Relaxed surfaces of MgSiAsP (Cc)

Miller indices refer to the conventional cell with roughly a = 8.2 Å, b = 8.2 Å, c = 6.6 Å, beta = 128.4°. A slab's termination, or an adsorbate's site, needn't be the most stable one. Unless it was free, the lattice is the bulk crystal's, which may come from another functional.

A (010) slab with CO added as an adsorbate (As6CMg6OP6Si6), relaxed in r2SCAN with the first 12 atoms held:
26
Lattice="6.5943 0 0 -1.5477 6.5053 0 0 0 24.9701" pbc="T T F"
P -0.51 5.784 5.688
As 3.248 2.282 6.094
Mg 5.667 3.405 6.446
Si 2.845 0 6.51
Mg 0.135 0.007 7.98
As 2.776 5.49 7.962
Si 2.554 3.137 8.17
P 0.397 2.497 8.389
P 3.695 2.487 10.026
Si -0.749 3.161 10.214
As -0.592 5.51 10.293
Mg 1.861 6.469 10.261
As 0.187 2.255 12.173
Mg 2.633 3.224 12.208
Si -1.516 6.411 12.264
P 2.926 5.746 12.445
P -0.372 5.739 14.088
Si 1.78 6.4 14.292
As 3.541 2.248 14.508
Mg -0.637 3.235 14.479
Si 2.07 3.266 15.964
Mg 6.579 0.051 16.166
As 2.497 5.545 16.362
P 0.265 2.526 16.779
C -0.582 5.688 18.064
O -0.268 5.483 19.126

A (010) slab with CO added as an adsorbate (As6CMg6OP6Si6), relaxed in r2SCAN with the first 12 atoms held:
26
Lattice="6.5943 0 0 -1.5477 6.5053 0 0 0 24.9701" pbc="T T F"
P -0.51 5.784 5.688
As 3.248 2.282 6.094
Mg 5.667 3.405 6.446
Si 2.845 0 6.51
Mg 0.135 0.007 7.98
As 2.776 5.49 7.962
Si 2.554 3.137 8.17
P 0.397 2.497 8.389
P 3.695 2.487 10.026
Si -0.749 3.161 10.214
As -0.592 5.51 10.293
Mg 1.861 6.469 10.261
As 0.177 2.261 12.179
Mg 2.617 3.229 12.196
Si -1.51 6.415 12.264
P 2.93 5.751 12.452
P -0.362 5.741 14.09
Si 1.791 6.405 14.307
As 3.536 2.254 14.466
Mg -0.643 3.243 14.501
Mg 6.479 0.191 16.024
Si 2.184 3.242 16.113
As 2.51 5.588 16.39
P 0.242 2.56 16.771
C 3.181 2.717 17.672
O 3.606 2.36 18.659

A (010) slab with CO added as an adsorbate (As6CMg6OP6Si6), relaxed in r2SCAN with the first 12 atoms held:
26
Lattice="6.5943 0 0 -1.5477 6.5053 0 0 0 24.9701" pbc="T T F"
P -0.51 5.784 5.688
As 3.248 2.282 6.094
Mg 5.667 3.405 6.446
Si 2.845 0 6.51
Mg 0.135 0.007 7.98
As 2.776 5.49 7.962
Si 2.554 3.137 8.17
P 0.397 2.497 8.389
P 3.695 2.487 10.026
Si -0.749 3.161 10.214
As -0.592 5.51 10.293
Mg 1.861 6.469 10.261
As 0.189 2.254 12.169
Mg 2.636 3.219 12.206
Si -1.52 6.41 12.267
P 2.922 5.74 12.439
P -0.385 5.755 14.106
Si 1.775 6.39 14.287
As 3.556 2.234 14.496
Mg -0.632 3.249 14.467
Si 2.088 3.263 15.941
Mg 6.523 0.095 16.165
As 2.513 5.534 16.343
P 0.281 2.539 16.754
O -0.789 5.724 17.99
C 0.044 5.157 18.53
